Relaxed structures: Fm-3m YP(100) on Pm-3m BaSnO3(100)

5 cells of YP(100) on 5 of BaSnO3(100), with [03-1] along [012]; the film is strained by +2.9% and +2.9% in the plane and −0.5% along its normal. The learned potential PET-MAD placed the film on the substrate, for up to three pairs of terminations. DFT then relaxed up to 6 Å on each side of the interface, with the rest of the substrate held and the rest of the film rigid, and the same atoms of each slab alone.

The interface (25 Ba, 75 O, 25 P, 25 Sn and 25 Y atoms), relaxed in r2SCAN+rVV10:
175
Lattice="4.1233 8.2465 0 -8.2465 4.1233 0 0 0 46.08" pbc="T T F"
O -2.065 2.06 6.78
O -6.188 6.183 6.78
O -2.065 6.183 6.78
O 2.059 6.183 6.78
O -2.065 10.307 6.78
Ba -8.245 4.122 6.904
Ba -4.122 4.122 6.904
Ba 0.001 4.122 6.904
Ba -4.122 8.245 6.904
Ba 0.001 8.245 6.904
Sn -2.063 2.059 8.819
O 0 2.06 8.84
O -6.184 4.122 8.84
O -2.061 4.122 8.84
Sn -6.186 6.183 8.819
O -4.123 6.183 8.84
Sn -2.063 6.183 8.819
O 0 6.183 8.84
Sn 2.061 6.183 8.819
O -6.184 8.245 8.84
O -2.061 8.245 8.84
O 2.062 8.245 8.84
O -4.123 10.307 8.84
Sn -2.063 10.306 8.819
O 0 10.307 8.84
O -2.063 2.062 10.89
Ba -4.126 4.12 10.919
Ba -0.003 4.12 10.919
O -6.186 6.185 10.89
O -2.063 6.185 10.89
O 2.061 6.185 10.89
Ba -4.126 8.244 10.919
Ba -0.002 8.244 10.919
Ba 4.121 8.244 10.919
O -2.063 10.309 10.89
O -4.123 2.062 12.953
Sn -2.062 2.062 12.953
O 0 2.062 12.953
O -6.185 4.123 12.953
O -2.062 4.123 12.953
O 2.062 4.123 12.953
Sn -6.185 6.185 12.953
O -4.123 6.185 12.953
Sn -2.062 6.185 12.953
O 0 6.185 12.953
Sn 2.062 6.185 12.953
O -2.062 8.247 12.953
O 2.062 8.246 12.953
O -4.123 10.308 12.953
Sn -2.062 10.308 12.953
Ba 0 0 15.014
O -2.062 2.062 15.014
Ba -4.123 4.123 15.014
Ba 0 4.123 15.014
O -6.185 6.185 15.014
O -2.062 6.185 15.014
O 2.062 6.185 15.014
Ba -4.123 8.246 15.014
Ba 0 8.246 15.014
O -2.062 10.308 15.014
O -4.123 2.062 17.076
Sn -2.062 2.062 17.076
O 0 2.062 17.076
O -6.185 4.123 17.076
O -2.062 4.123 17.076
O 2.062 4.123 17.076
Sn -6.185 6.185 17.076
O -4.123 6.185 17.076
Sn -2.062 6.185 17.076
O 0 6.185 17.076
Sn 2.062 6.185 17.076
O -2.062 8.247 17.076
O 2.062 8.246 17.076
O -4.123 10.308 17.076
Sn -2.062 10.308 17.076
Ba 0 0 19.138
O -2.062 2.062 19.138
Ba -4.123 4.123 19.138
Ba 0 4.123 19.138
O -6.185 6.185 19.138
O -2.062 6.185 19.138
O 2.062 6.185 19.138
Ba -4.123 8.246 19.138
Ba 0 8.246 19.138
O -2.062 10.308 19.138
O -0.008 2.042 21.134
O -2.066 4.136 21.121
O -4.152 10.311 21.076
Sn -2.052 2.081 21.214
O -6.153 4.141 21.192
O 2.041 4.125 21.207
O 0.037 6.149 21.227
Sn -6.213 6.195 21.213
O -4.131 6.236 21.249
Sn -2.043 6.179 21.206
Sn 2.082 6.166 21.197
O -2.037 8.222 21.183
Sn -2.071 10.304 21.162
O 2.062 8.236 21.262
O 0.005 10.287 21.253
O -2.443 10.287 23.108
Ba -4.056 4.225 23.174
Ba 0.062 8.099 23.212
Ba -0.029 0.05 23.253
O -1.828 2.248 23.281
O -1.93 6.03 23.299
O -6.392 6.324 23.317
Ba -4.18 8.211 23.258
Ba 0.034 4.149 23.413
O 2.148 6.038 23.446
O 0.023 10.294 24.617
O -6.114 4.071 24.847
O -1.98 8.271 24.883
O -4.181 6.231 25.038
Sn -1.894 10.295 24.99
O 2.099 8.242 25.098
Sn -2.223 2.057 25.306
Sn -6.184 6.004 25.382
Sn -2.175 6.333 25.367
Sn 2.093 6.245 25.526
O -0.146 1.917 25.718
O -2.394 4.2 25.676
O -0.027 6.342 25.723
O -6.119 8.205 25.742
O -3.605 10.307 26.002
P 0.49 9.876 27.786
Y -0.644 1.316 27.903
Y -3.166 4.416 27.855
P -6.085 5.027 27.909
P -2.849 7.298 27.925
P 2.72 6.627 28.037
Y -0.078 6.935 27.957
Y -5.833 7.892 27.979
Y -2.691 10.268 27.973
P -0.366 4.103 28.19
P -0.787 1.193 30.784
Y -0.403 4.101 30.85
P -3.302 4.495 30.785
Y -6.142 4.957 30.796
Y 2.864 6.593 30.84
P 0.007 7.033 30.82
Y -2.865 7.366 30.793
P -5.717 7.83 30.824
Y 0.456 9.885 30.764
P -2.472 10.298 30.755
Y -0.805 1.221 33.61
P -0.392 4.107 33.61
Y -3.279 4.52 33.61
P -6.165 4.932 33.61
P 2.906 6.581 33.61
Y 0.02 6.994 33.61
P -2.866 7.406 33.61
Y -5.753 7.818 33.61
P 0.432 9.88 33.61
Y -2.454 10.292 33.61
P -0.805 1.222 36.412
Y -0.389 4.108 36.444
P -3.279 4.521 36.412
Y -6.161 4.933 36.444
Y 2.91 6.582 36.444
P 0.02 6.995 36.412
Y -2.863 7.407 36.444
P -5.753 7.819 36.412
Y 0.436 9.881 36.444
P -2.454 10.293 36.412
Y -0.802 1.221 39.143
Y -3.276 4.52 39.143
Y 0.023 6.994 39.143
Y -5.75 7.819 39.143
Y -2.451 10.293 39.143
P -0.388 4.108 39.263
P -6.16 4.933 39.263
P 2.911 6.582 39.263
P -2.861 7.407 39.263
P 0.437 9.881 39.263

The strained slab of Fm-3m YP(100) alone (25 P and 25 Y atoms), relaxed in r2SCAN+rVV10:
50
Lattice="4.1233 8.2465 0 -8.2465 4.1233 0 0 0 25.6" pbc="T T F"
P -0.421 4.108 7.147
P -6.194 4.933 7.147
P 2.877 6.582 7.147
P -2.895 7.407 7.147
P 0.403 9.881 7.147
Y -0.834 1.221 7.27
Y -3.308 4.52 7.27
Y -0.009 6.994 7.27
Y -5.782 7.819 7.27
Y -2.483 10.293 7.27
P -0.834 1.221 9.995
Y -0.422 4.107 9.977
P -3.308 4.52 9.995
Y -6.194 4.932 9.977
Y 2.877 6.581 9.977
P -0.01 6.994 9.995
Y -2.896 7.406 9.977
P -5.782 7.819 9.995
Y 0.403 9.88 9.977
P -2.484 10.293 9.995
Y -0.835 1.222 12.8
P -0.423 4.108 12.8
Y -3.309 4.52 12.8
P -6.195 4.932 12.8
P 2.876 6.582 12.8
Y -0.011 6.994 12.8
P -2.897 7.406 12.8
Y -5.783 7.819 12.8
P 0.402 9.88 12.8
Y -2.485 10.293 12.8
P -0.835 1.222 15.602
Y -0.419 4.108 15.634
P -3.309 4.521 15.602
Y -6.192 4.933 15.634
Y 2.88 6.582 15.634
P -0.011 6.995 15.602
Y -2.893 7.407 15.634
P -5.783 7.82 15.602
Y 0.406 9.881 15.634
P -2.485 10.294 15.602
Y -0.832 1.222 18.333
Y -3.306 4.52 18.333
Y -0.007 6.994 18.333
Y -5.78 7.819 18.333
Y -2.481 10.293 18.333
P -0.418 4.109 18.453
P -6.191 4.933 18.453
P 2.881 6.583 18.453
P -2.892 7.407 18.453
P 0.407 9.881 18.453

The interface (25 Ba, 75 O, 25 P, 25 Sn and 25 Y atoms), relaxed in r2SCAN+rVV10:
175
Lattice="4.1233 8.2465 0 -8.2465 4.1233 0 0 0 46.08" pbc="T T F"
Sn -2.063 2.06 6.59
O -0.001 2.059 6.571
O -6.182 4.122 6.571
O -2.059 4.122 6.571
Sn -6.187 6.184 6.59
O -4.124 6.182 6.571
Sn -2.063 6.184 6.59
O -0.001 6.182 6.571
Sn 2.06 6.184 6.59
O -6.182 8.245 6.571
O -2.059 8.245 6.571
O 2.064 8.245 6.571
O -4.124 10.306 6.571
Sn -2.063 10.307 6.59
O -0.001 10.306 6.571
O -2.062 2.061 8.616
Ba -4.125 4.12 8.562
Ba -0.002 4.12 8.562
O -6.185 6.184 8.616
O -2.062 6.184 8.616
O 2.062 6.184 8.616
Ba -4.125 8.243 8.562
Ba -0.002 8.243 8.562
Ba 4.122 8.243 8.562
O -2.062 10.307 8.616
O -4.123 2.061 10.672
Sn -2.061 2.06 10.678
O 0.001 2.061 10.672
O -6.183 4.122 10.673
O -2.059 4.122 10.673
Sn -6.184 6.183 10.678
O -4.123 6.184 10.672
Sn -2.061 6.183 10.678
O 0.001 6.184 10.672
Sn 2.062 6.183 10.678
O -6.183 8.245 10.673
O -2.059 8.245 10.673
O 2.064 8.245 10.673
O -4.122 10.308 10.672
Sn -2.061 10.306 10.678
Ba 0 0 12.732
O -2.062 2.062 12.732
Ba -4.123 4.123 12.732
Ba 0 4.123 12.732
O -6.185 6.185 12.732
O -2.062 6.185 12.732
O 2.062 6.185 12.732
Ba -4.123 8.246 12.732
Ba 0 8.246 12.732
O -2.062 10.308 12.732
O -4.123 2.062 14.794
Sn -2.062 2.062 14.794
O 0 2.062 14.794
O -6.185 4.123 14.794
O -2.062 4.123 14.794
O 2.062 4.123 14.794
Sn -6.185 6.185 14.794
O -4.123 6.185 14.794
Sn -2.062 6.185 14.794
O 0 6.185 14.794
Sn 2.062 6.185 14.794
O -2.062 8.247 14.794
O 2.062 8.246 14.794
O -4.123 10.308 14.794
Sn -2.062 10.308 14.794
Ba 0 0 16.856
O -2.062 2.062 16.856
Ba -4.123 4.123 16.856
Ba 0 4.123 16.856
O -6.185 6.185 16.856
O -2.062 6.185 16.856
O 2.062 6.185 16.856
Ba -4.123 8.246 16.856
Ba 0 8.246 16.856
O -2.062 10.308 16.856
O -4.123 2.062 18.917
Sn -2.062 2.062 18.917
O 0 2.062 18.917
O -6.185 4.123 18.917
O -2.062 4.123 18.917
O 2.062 4.123 18.917
Sn -6.185 6.185 18.917
O -4.123 6.185 18.917
Sn -2.062 6.185 18.917
O 0 6.185 18.917
Sn 2.062 6.185 18.917
O -2.062 8.247 18.917
O 2.062 8.246 18.917
O -4.123 10.308 18.917
Sn -2.062 10.308 18.917
Ba -0.001 0.001 20.952
O -2.14 2.062 21.014
Ba -4.122 4.12 20.962
Ba -0.019 4.116 20.953
O -6.204 6.108 20.957
O -2.062 6.185 20.978
O 2.081 6.261 20.956
Ba -4.106 8.252 20.952
Ba 0 8.25 20.962
O -1.983 10.309 21.013
O 2.062 4.123 22.802
O -4.104 6.182 22.926
O -0.019 6.186 22.923
O -0.017 2.029 22.978
Sn -6.18 6.21 22.994
Sn -2.061 6.185 23.04
Sn 2.057 6.16 22.992
O -4.107 10.342 22.976
Sn -2.054 2.053 23.125
O -6.133 4.102 23.085
O -2.09 4.074 23.105
O -2.034 8.296 23.102
O 2.008 8.267 23.081
Sn -2.071 10.317 23.123
O -4.125 2.062 23.37
Ba 4.123 8.246 24.922
Ba -4.194 4.235 25.021
Ba 0.008 4.164 24.953
O 2.003 6.067 24.97
O -2.058 6.187 25.039
O -6.126 6.305 24.973
Ba 0.073 8.134 25.021
Ba -4.133 8.207 24.953
O -1.77 1.954 25.407
O -2.364 10.411 25.411
Y -1.427 1.734 27.714
Y -2.712 10.625 27.71
P -6.543 5.334 27.989
P 2.398 7.022 27.988
P -0.84 4.545 28.13
P -3.305 7.81 28.13
P -0.008 10.302 28.065
Y 2.052 4.115 28.281
Y -3.72 5.018 28.369
Y -0.425 7.336 28.365
P -1.256 1.643 30.872
P 2.051 4.116 30.948
Y -6.681 5.299 30.866
Y 2.535 7.056 30.865
Y -0.01 10.301 30.915
P -2.889 10.713 30.872
Y -0.836 4.458 30.952
P -3.727 4.944 30.991
P -0.417 7.411 30.989
Y -3.308 7.898 30.952
Y -1.248 1.642 33.742
Y 2.051 4.116 33.742
P -0.835 4.528 33.742
Y -3.722 4.941 33.742
P -6.608 5.353 33.742
P 2.463 7.002 33.742
Y -0.423 7.414 33.742
P -3.309 7.827 33.742
P -0.011 10.301 33.742
Y -2.897 10.713 33.742
P -1.248 1.643 36.543
P 2.051 4.117 36.543
P -3.722 4.941 36.543
P -0.423 7.415 36.543
P -2.897 10.714 36.543
Y -0.832 4.529 36.575
Y -6.604 5.353 36.575
Y 2.467 7.003 36.575
Y -3.306 7.827 36.575
Y -0.007 10.301 36.575
Y -1.245 1.642 39.274
Y 2.054 4.116 39.274
Y -3.719 4.941 39.274
Y -0.42 7.415 39.274
Y -2.894 10.713 39.274
P -0.831 4.529 39.395
P -6.603 5.354 39.395
P 2.468 7.003 39.395
P -3.305 7.828 39.395
P -0.006 10.302 39.395
